Relaxed surfaces of IrRh2S4 (C2/m)

Miller indices refer to the conventional cell with roughly a = 10.4 Å, b = 10.8 Å, c = 6.2 Å, beta = 107.9°. A slab's termination, or an adsorbate's site, needn't be the most stable one. Unless it was free, the lattice is the bulk crystal's, which may come from another functional.

A (100) slab (9 Ir, 18 Rh and 36 S atoms), relaxed in r2SCAN+rVV10:
63
Lattice="6.2549 0 0 0 10.7789 0 0 0 27.2194" pbc="T T F"
S 5.794 2.231 7.061
S 5.794 8.548 7.061
S 2.644 3.617 7.399
S 5.787 5.389 7.397
S 2.644 7.162 7.399
Ir 5.823 0 7.474
Rh 1.681 1.409 7.493
Rh 1.681 9.37 7.493
S 3.461 0 7.861
Rh 4.72 3.626 8.627
Rh 4.72 7.153 8.627
Ir 1.565 5.389 8.682
S 6.158 0 9.674
S 3.659 5.389 9.784
S 0.464 3.696 9.88
S 0.464 7.083 9.88
Rh 1.475 1.563 10.093
S 3.641 2.267 10.141
S 3.641 8.512 10.141
Rh 1.475 9.216 10.093
Ir 3.938 0 10.201
S 4.243 3.14 12.12
Ir 3.952 5.389 12.094
S 4.243 7.639 12.12
Rh 0.136 3.825 12.242
Rh 0.136 6.954 12.242
S 1.114 1.722 12.38
S 1.114 9.057 12.38
S 4.191 0 12.476
S 1.724 5.389 12.765
Ir 0 0 13.61
Rh 3.127 1.739 13.61
Rh 3.127 9.04 13.61
S 4.531 5.389 14.454
S 2.064 0 14.744
S 5.141 1.722 14.839
S 5.141 9.057 14.839
Rh 6.118 3.825 14.978
Rh 6.118 6.954 14.978
S 2.012 3.14 15.1
Ir 2.303 5.389 15.125
S 2.012 7.639 15.1
Ir 2.317 0 17.019
Rh 4.779 1.563 17.127
S 2.614 2.267 17.078
S 2.614 8.512 17.078
Rh 4.779 9.216 17.127
S 5.791 3.696 17.34
S 5.791 7.083 17.34
S 2.596 5.389 17.435
S 0.097 0 17.546
Ir 4.69 5.389 18.537
Rh 1.534 3.626 18.593
Rh 1.534 7.153 18.593
S 2.794 0 19.358
Ir 0.432 0 19.746
Rh 4.573 1.409 19.726
Rh 4.573 9.37 19.726
S 3.611 3.617 19.821
S 0.468 5.389 19.823
S 3.611 7.162 19.821
S 0.461 2.231 20.158
S 0.461 8.548 20.158

A (001) slab (6 Ir, 12 Rh and 24 S atoms), relaxed in r2SCAN+rVV10 with the first 18 atoms held:
42
Lattice="7.4916 0 0 -0.2627 7.487 0 0 0 25.2923" pbc="T T F"
Rh 3.823 1.691 10.513
Rh 1.556 3.88 10.513
Ir 0 0 10.798
Rh 5.673 3.607 11.083
Rh 3.406 5.796 11.083
S 5.212 0.079 11.473
S -0.104 5.211 11.473
S 2.69 2.786 12.179
S 0.324 0.336 13.114
S 5.78 2.732 13.161
S 2.528 5.872 13.161
Ir 4.107 4.253 13.436
Rh 5.572 0.5 13.77
Rh 0.304 5.586 13.77
Ir 1.769 1.832 14.104
S 3.348 0.214 14.379
S 0.096 3.353 14.379
S 5.551 5.75 14.426
S 1.671 1.73 7.28
S 7.021 4.103 7.284
S 3.855 7.161 7.284
Ir 5.396 5.588 7.775
Rh 6.927 1.908 7.919
Rh 1.664 6.99 7.919
Ir 3.143 3.255 8.166
S 4.689 1.59 8.382
S 1.425 4.742 8.382
S 6.896 7.142 8.454
S 4.46 4.619 9.494
S 7.326 2.292 10.147
S 2.034 7.402 10.147
S 3.188 3.302 15.266
S 5.94 0.876 16.166
S 0.667 5.968 16.166
Rh 2.47 0.282 16.448
Rh 0.195 2.478 16.448
Ir 5.77 5.976 16.639
Rh 4.169 2.312 16.943
Rh 2.164 4.248 16.943
S 5.953 3.792 17.311
S 3.581 6.082 17.311
S 1.93 1.999 17.825

A (100) slab (6 Ir, 12 Rh and 24 S atoms), relaxed in r2SCAN+rVV10:
42
Lattice="6.2549 0 0 0 10.7789 0 0 0 22.2744" pbc="T T F"
S 5.804 2.219 7.06
S 5.804 8.56 7.06
S 2.645 3.611 7.393
S 5.783 5.389 7.38
S 2.645 7.168 7.393
Ir 5.833 0 7.499
Rh 1.692 1.407 7.506
Rh 1.692 9.372 7.506
S 3.471 0 7.888
Rh 4.722 3.62 8.608
Ir 1.57 5.389 8.647
Rh 4.722 7.159 8.608
S 6.162 0 9.708
S 3.67 5.389 9.731
S 0.466 3.678 9.859
S 0.466 7.101 9.859
Rh 1.484 1.558 10.116
Rh 1.484 9.221 10.116
Ir 3.954 0 10.237
S 3.65 2.26 10.159
S 3.65 8.519 10.159
Ir 3.921 5.389 12.038
S 4.225 3.13 12.115
S 4.225 7.649 12.115
Rh 0.137 3.831 12.159
Rh 0.137 6.948 12.159
S 1.154 1.712 12.415
S 1.154 9.067 12.415
S 4.206 0 12.544
S 1.714 5.389 12.566
Ir 0.051 0 13.627
Rh 3.154 1.769 13.666
Rh 3.154 9.01 13.666
S 4.404 5.389 14.386
Rh 6.184 3.983 14.768
Ir 2.042 5.389 14.775
Rh 6.184 6.796 14.768
S 2.093 0 14.894
S 5.23 1.778 14.882
S 5.23 9.001 14.882
S 2.072 3.171 15.215
S 2.072 7.608 15.215

A (100) slab with H added as an adsorbate (1 H, 6 Ir, 12 Rh and 24 S atoms), relaxed in r2SCAN+rVV10 with the first 21 atoms held:
43
Lattice="6.2549 0 0 0 10.7789 0 0 0 22.2744" pbc="T T F"
S 5.804 2.219 5.81
S 5.804 8.56 5.81
S 2.645 3.611 6.143
S 5.783 5.389 6.13
S 2.645 7.168 6.143
Ir 5.833 0 6.249
Rh 1.692 1.407 6.256
Rh 1.692 9.372 6.256
S 3.471 0 6.638
Rh 4.722 3.62 7.358
Ir 1.57 5.389 7.397
Rh 4.722 7.159 7.358
S 6.162 0 8.458
S 3.67 5.389 8.481
S 0.466 3.678 8.609
S 0.466 7.101 8.609
Rh 1.484 1.558 8.866
S 3.65 2.26 8.909
S 3.65 8.519 8.909
Rh 1.484 9.221 8.866
Ir 3.954 0 8.987
Ir 3.917 5.39 10.793
S 4.213 3.133 10.861
Rh 0.131 3.843 10.927
Rh 0.127 6.939 10.917
S 4.225 7.649 10.867
S 1.15 1.715 11.162
S 1.149 9.055 11.164
S 1.712 5.392 11.325
S 4.201 10.762 11.281
Rh 3.118 1.755 12.412
Rh 3.153 9.003 12.411
Ir 0.052 10.746 12.354
S 4.403 5.416 13.145
Ir 2.061 5.41 13.544
Rh 6.181 6.795 13.521
S 5.224 1.781 13.575
Rh 6.205 4.038 13.56
S 2.082 10.769 13.635
S 5.228 9.008 13.671
S 2.073 3.183 13.978
S 2.072 7.624 13.966
H 5.02 1.339 14.838

A (100) slab with H added as an adsorbate (1 H, 6 Ir, 12 Rh and 24 S atoms), relaxed in r2SCAN+rVV10 with the first 21 atoms held:
43
Lattice="6.2549 0 0 0 10.7789 0 0 0 22.2744" pbc="T T F"
S 5.804 2.219 5.81
S 5.804 8.56 5.81
S 2.645 3.611 6.143
S 5.783 5.389 6.13
S 2.645 7.168 6.143
Ir 5.833 0 6.249
Rh 1.692 1.407 6.256
Rh 1.692 9.372 6.256
S 3.471 0 6.638
Rh 4.722 3.62 7.358
Ir 1.57 5.389 7.397
Rh 4.722 7.159 7.358
S 6.162 0 8.458
S 3.67 5.389 8.481
S 0.466 3.678 8.609
S 0.466 7.101 8.609
Rh 1.484 1.558 8.866
S 3.65 2.26 8.909
S 3.65 8.519 8.909
Rh 1.484 9.221 8.866
Ir 3.954 0 8.987
Ir 3.913 5.389 10.777
S 4.224 3.13 10.863
Rh 0.133 3.831 10.922
Rh 0.133 6.948 10.922
S 4.224 7.649 10.863
S 1.151 1.716 11.161
S 1.151 9.063 11.161
S 4.201 0 11.284
S 1.707 5.389 11.324
Ir 0.051 0 12.362
Rh 3.153 1.769 12.412
Rh 3.153 9.01 12.412
S 4.412 5.39 13.116
Ir 2.103 5.39 13.537
S 2.086 0 13.639
S 5.218 1.754 13.628
Rh 6.156 3.855 13.569
Rh 6.156 6.924 13.569
S 5.218 9.025 13.628
S 2.082 3.143 13.986
S 2.082 7.636 13.986
H 0.495 5.389 14.328

A (100) slab with S added as an adsorbate (6 Ir, 12 Rh and 25 S atoms), relaxed in r2SCAN+rVV10 with the first 21 atoms held:
43
Lattice="6.2549 0 0 0 10.7789 0 0 0 22.2744" pbc="T T F"
S 5.804 2.219 5.81
S 5.804 8.56 5.81
S 2.645 3.611 6.143
S 5.783 5.389 6.13
S 2.645 7.168 6.143
Ir 5.833 0 6.249
Rh 1.692 1.407 6.256
Rh 1.692 9.372 6.256
S 3.471 0 6.638
Rh 4.722 3.62 7.358
Ir 1.57 5.389 7.397
Rh 4.722 7.159 7.358
S 6.162 0 8.458
S 3.67 5.389 8.481
S 0.466 3.678 8.609
S 0.466 7.101 8.609
Rh 1.484 1.558 8.866
S 3.65 2.26 8.909
S 3.65 8.519 8.909
Rh 1.484 9.221 8.866
Ir 3.954 0 8.987
S 4.191 3.124 10.872
Rh 0.092 3.815 10.932
Ir 3.83 5.389 10.885
Rh 0.092 6.964 10.932
S 4.191 7.655 10.872
S 1.165 1.725 11.139
S 1.165 9.054 11.14
S 4.253 0 11.257
S 1.613 5.389 11.295
Ir 0.102 0 12.359
Rh 3.172 1.736 12.372
Rh 3.172 9.043 12.372
S 4.585 5.389 13.203
Ir 2.285 5.389 13.448
S 2.118 0 13.638
S 5.249 1.735 13.573
Rh 6.239 3.742 13.63
Rh 6.239 7.037 13.63
S 5.25 9.044 13.572
S 2.183 3.091 13.931
S 2.183 7.688 13.931
S 0.703 5.389 15.093

A (100) slab (6 Ir, 12 Rh and 24 S atoms), relaxed in HSE06+D4 with the first 21 atoms held:
42
Lattice="6.2549 0 0 0 10.7789 0 0 0 22.2744" pbc="T T F"
S 5.804 2.219 5.81
S 5.804 8.56 5.81
S 2.645 3.611 6.143
S 5.783 5.389 6.13
S 2.645 7.168 6.143
Ir 5.833 0 6.249
Rh 1.692 1.407 6.256
Rh 1.692 9.372 6.256
S 3.471 0 6.638
Rh 4.722 3.62 7.358
Ir 1.57 5.389 7.397
Rh 4.722 7.159 7.358
S 6.162 0 8.458
S 3.67 5.389 8.481
S 0.466 3.678 8.609
S 0.466 7.101 8.609
Rh 1.484 1.558 8.866
S 3.65 2.26 8.909
S 3.65 8.519 8.909
Rh 1.484 9.221 8.866
Ir 3.954 0 8.987
S 4.214 3.128 10.812
Ir 3.917 5.389 10.753
S 4.214 7.651 10.812
Rh 0.125 3.838 10.872
Rh 0.125 6.941 10.872
S 1.138 1.718 11.126
S 1.138 9.061 11.126
S 4.19 0 11.266
S 1.703 5.389 11.263
Ir 0.025 0 12.32
Rh 3.138 1.76 12.343
Rh 3.138 9.019 12.343
S 4.383 5.389 13.073
S 2.085 0 13.549
S 5.213 1.787 13.526
Rh 6.168 4.003 13.451
Ir 2.024 5.389 13.451
Rh 6.168 6.776 13.451
S 5.213 8.992 13.526
S 2.036 3.175 13.859
S 2.036 7.604 13.859

A (100) slab with H added as an adsorbate (1 H, 6 Ir, 12 Rh and 24 S atoms), relaxed in HSE06+D4 with the first 21 atoms held:
43
Lattice="6.2549 0 0 0 10.7789 0 0 0 22.2744" pbc="T T F"
S 5.804 2.219 5.81
S 5.804 8.56 5.81
S 2.645 3.611 6.143
S 5.783 5.389 6.13
S 2.645 7.168 6.143
Ir 5.833 0 6.249
Rh 1.692 1.407 6.256
Rh 1.692 9.372 6.256
S 3.471 0 6.638
Rh 4.722 3.62 7.358
Ir 1.57 5.389 7.397
Rh 4.722 7.159 7.358
S 6.162 0 8.458
S 3.67 5.389 8.481
S 0.466 3.678 8.609
S 0.466 7.101 8.609
Rh 1.484 1.558 8.866
S 3.65 2.26 8.909
S 3.65 8.519 8.909
Rh 1.484 9.221 8.866
Ir 3.954 0 8.987
S 4.2 3.131 10.804
Ir 3.913 5.39 10.758
S 4.21 7.65 10.813
Rh 0.117 3.85 10.885
Rh 0.113 6.933 10.877
S 1.136 1.719 11.124
S 1.131 9.046 11.124
S 1.7 5.393 11.271
S 4.186 10.76 11.255
Rh 3.105 1.743 12.343
Rh 3.133 9.01 12.339
Ir 0.035 10.746 12.293
S 4.382 5.416 13.081
S 5.207 1.787 13.477
Rh 6.184 4.05 13.488
Ir 2.039 5.404 13.47
Rh 6.166 6.772 13.451
S 2.074 10.765 13.54
S 5.207 8.994 13.57
S 2.037 3.183 13.872
S 2.034 7.615 13.861
H 5.008 1.371 14.744

A (100) slab with S added as an adsorbate (6 Ir, 12 Rh and 25 S atoms), relaxed in HSE06+D4 with the first 21 atoms held:
43
Lattice="6.2549 0 0 0 10.7789 0 0 0 22.2744" pbc="T T F"
S 5.804 2.219 5.81
S 5.804 8.56 5.81
S 2.645 3.611 6.143
S 5.783 5.389 6.13
S 2.645 7.168 6.143
Ir 5.833 0 6.249
Rh 1.692 1.407 6.256
Rh 1.692 9.372 6.256
S 3.471 0 6.638
Rh 4.722 3.62 7.358
Ir 1.57 5.389 7.397
Rh 4.722 7.159 7.358
S 6.162 0 8.458
S 3.67 5.389 8.481
S 0.466 3.678 8.609
S 0.466 7.101 8.609
Rh 1.484 1.558 8.866
S 3.65 2.26 8.909
S 3.65 8.519 8.909
Rh 1.484 9.221 8.866
Ir 3.954 0 8.987
S 4.175 3.12 10.81
Ir 3.82 5.389 10.849
S 4.175 7.659 10.809
Rh 0.072 3.825 10.888
Rh 0.072 6.954 10.888
S 1.155 1.735 11.104
S 1.155 9.044 11.104
S 4.243 0 11.23
S 1.604 5.389 11.202
Ir 0.092 0 12.298
Rh 3.159 1.735 12.306
Rh 3.159 9.043 12.307
S 4.566 5.389 13.129
Ir 2.268 5.389 13.335
S 2.116 0 13.539
S 5.25 1.765 13.454
S 5.251 9.014 13.454
Rh 6.234 3.755 13.571
Rh 6.234 7.024 13.571
S 2.162 3.104 13.832
S 2.162 7.675 13.832
S 0.723 5.389 14.981
